Relaxed structures: P-3m1 Ho2O2Se(0001) on I4/mmm Ca4As2O(001)

5 cells of Ho2O2Se(0001) on 3 of Ca4As2O(001), with [1-100] along [1-10]; the film is strained by +1.4% and −2.4% in the plane and +0.5% along its normal. The learned potential PET-MAD placed the film on the substrate, for up to three pairs of terminations. DFT then relaxed up to 6 Å on each side of the interface, with the rest of the substrate held and the rest of the film rigid, and the same atoms of each slab alone.

The interface (18 As, 36 Ca, 30 Ho, 39 O and 15 Se atoms), relaxed in r2SCAN+rVV10:
138
Lattice="4.5304 4.5304 0 -9.0607 4.5304 0 0 0 56" pbc="T T F"
Ca 0.001 0.004 7.195
Ca -4.529 4.535 7.195
Ca 0.001 4.534 7.195
As -2.268 2.263 7.601
As 2.263 2.263 7.601
As -2.268 6.793 7.601
Ca -0.003 2.265 9.716
Ca -6.798 4.53 9.713
O -4.531 4.529 9.666
Ca -2.268 4.53 9.713
O -0.001 4.529 9.666
Ca 2.263 4.53 9.713
O 4.53 4.529 9.666
Ca -4.533 6.795 9.716
Ca -0.003 6.795 9.716
As -2.265 2.265 11.814
As 2.265 2.265 11.814
As -2.265 6.795 11.814
Ca 0 0 12.343
Ca -4.53 4.53 12.343
Ca 0 4.53 12.343
Ca -2.265 2.265 14.759
Ca 2.265 2.265 14.759
Ca -2.265 6.795 14.759
As 0 0 15.288
As -4.53 4.53 15.288
As 0 4.53 15.288
Ca -4.53 2.265 17.39
O -2.265 2.265 17.39
Ca 0 2.265 17.39
O 2.265 2.265 17.39
Ca -6.795 4.53 17.39
Ca -2.265 4.53 17.39
Ca 2.265 4.53 17.39
Ca -4.53 6.795 17.39
O -2.265 6.795 17.39
As 0 0 19.493
As -4.53 4.53 19.493
As 0 4.53 19.493
Ca -2.265 2.265 20.022
Ca 2.265 2.265 20.022
Ca -2.265 6.795 20.022
Ca 0 0 22.438
Ca -4.53 4.53 22.438
Ca 0 4.53 22.438
As -2.265 2.265 22.967
As 2.265 2.265 22.967
As -2.265 6.795 22.967
Ca -0.007 2.261 24.997
Ca -6.801 4.524 24.997
Ca 2.262 4.544 25.02
O 4.526 4.526 24.958
Ca -4.517 6.792 25.02
O -4.534 4.529 25.108
O -0.001 4.527 25.109
Ca -4.525 2.262 25.187
Ca -2.269 4.537 25.187
As -2.125 2.179 27.211
As 2.277 2.278 27.164
As -2.352 6.936 27.211
Ca 4.486 4.487 27.52
Ca 0.112 4.248 27.68
Ca -4.814 4.643 27.682
O 4.245 4.25 29.776
O 0.477 3.547 29.869
O -5.518 5.011 29.869
Ho 2.684 2.689 30.225
O -3.099 2.514 30.263
O -2.023 5.968 30.264
Ho -1.004 1.896 30.425
Ho -2.64 8.062 30.428
Ho -3.549 4.551 30.888
Ho 0.015 5.518 30.886
Se 1.235 1.241 32.371
Se 2.207 4.806 32.523
Se -4.261 6.743 32.524
Se -5.181 3.089 32.666
Se -1.446 3.885 32.665
Ho -3.002 2.432 34.547
Ho 0.639 3.343 34.528
Ho 4.257 4.262 34.514
Ho -5.723 5.175 34.528
Ho -2.104 6.064 34.548
O -0.902 1.822 35.096
O 2.722 2.728 35.096
O -7.245 3.634 35.096
O -3.62 4.54 35.096
O 0.004 5.446 35.096
O -2.983 2.459 36.79
O 0.641 3.365 36.79
O 4.266 4.271 36.79
O -5.701 5.177 36.79
O -2.077 6.083 36.79
Ho -0.885 1.838 37.357
Ho 2.739 2.744 37.357
Ho -7.228 3.651 37.357
Ho -3.604 4.557 37.357
Ho 0.021 5.463 37.357
Se 1.229 1.233 39.331
Se -5.114 3.045 39.331
Se -1.489 3.951 39.331
Se 2.135 4.857 39.331
Se -4.208 6.669 39.331
Ho -2.999 2.442 41.306
Ho 0.625 3.348 41.306
Ho 4.25 4.254 41.306
Ho -5.717 5.16 41.306
Ho -2.093 6.066 41.306
O -0.902 1.822 41.873
O 2.722 2.728 41.873
O -7.245 3.634 41.873
O -3.62 4.54 41.873
O 0.004 5.446 41.873
O -2.983 2.459 43.567
O 0.641 3.365 43.567
O 4.266 4.271 43.567
O -5.701 5.177 43.567
O -2.077 6.083 43.567
Ho -0.89 1.836 44.153
Ho 2.734 2.742 44.153
Ho -7.233 3.648 44.153
Ho -3.608 4.554 44.153
Ho 0.016 5.46 44.153
Se 1.227 1.232 46.159
Se -5.115 3.045 46.159
Se -1.491 3.951 46.159
Se 2.133 4.857 46.159
Se -4.209 6.669 46.159
Ho -3 2.442 48.163
Ho 0.624 3.348 48.163
Ho 4.248 4.254 48.163
Ho -5.719 5.161 48.163
Ho -2.094 6.067 48.163
O -0.898 1.828 48.746
O 2.726 2.734 48.746
O -7.24 3.64 48.746
O -3.616 4.546 48.746
O 0.008 5.452 48.746

The strained slab of P-3m1 Ho2O2Se(0001) alone (30 Ho, 30 O and 15 Se atoms), relaxed in r2SCAN+rVV10:
75
Lattice="4.5304 4.5304 0 -9.0607 4.5304 0 0 0 32" pbc="T T F"
O -2.998 2.445 6.685
O 0.627 3.351 6.685
O 4.251 4.257 6.685
O -5.716 5.163 6.685
O -2.091 6.069 6.685
Ho -0.892 1.832 7.263
Ho 2.732 2.738 7.263
Ho -7.235 3.644 7.263
Ho -3.611 4.55 7.263
Ho 0.014 5.456 7.263
Se 1.22 1.225 9.23
Se -5.123 3.038 9.23
Se -1.499 3.944 9.23
Se 2.126 4.85 9.23
Se -4.217 6.662 9.23
Ho -3.01 2.433 11.2
Ho 0.614 3.338 11.2
Ho 4.239 4.245 11.2
Ho -5.728 5.151 11.2
Ho -2.104 6.057 11.2
O -0.913 1.812 11.765
O 2.712 2.718 11.765
O -3.631 4.53 11.765
O -0.007 5.436 11.765
O -2.725 8.154 11.765
O -2.994 2.449 13.459
O 0.631 3.355 13.459
O 4.255 4.261 13.459
O -5.712 5.167 13.459
O -2.087 6.073 13.459
Ho -0.896 1.828 14.026
Ho 2.729 2.734 14.026
Ho -7.238 3.64 14.026
Ho -3.614 4.546 14.026
Ho 0.01 5.453 14.026
Se 1.218 1.223 16
Se -5.124 3.035 16
Se -1.5 3.941 16
Se 2.124 4.847 16
Se -4.218 6.659 16
Ho -3.009 2.432 17.974
Ho 0.615 3.338 17.974
Ho 4.239 4.244 17.974
Ho -5.728 5.15 17.974
Ho -2.103 6.056 17.974
O -0.913 1.812 18.541
O 2.712 2.718 18.541
O -3.631 4.53 18.541
O -0.007 5.436 18.541
O -2.725 8.154 18.541
O -2.994 2.449 20.235
O 0.631 3.355 20.235
O 4.255 4.261 20.235
O -5.712 5.167 20.235
O -2.087 6.073 20.235
Ho -0.901 1.826 20.822
Ho 2.724 2.732 20.822
Ho -7.243 3.638 20.822
Ho -3.619 4.544 20.822
Ho 0.005 5.45 20.822
Se 1.217 1.222 22.827
Se -5.126 3.034 22.827
Se -1.502 3.941 22.827
Se 2.123 4.847 22.827
Se -4.22 6.659 22.827
Ho -3.011 2.432 24.832
Ho 0.613 3.338 24.832
Ho 4.238 4.244 24.832
Ho -5.729 5.151 24.832
Ho -2.105 6.057 24.832
O -0.908 1.818 25.415
O 2.716 2.724 25.415
O -7.251 3.63 25.415
O -3.627 4.536 25.415
O -0.002 5.442 25.415
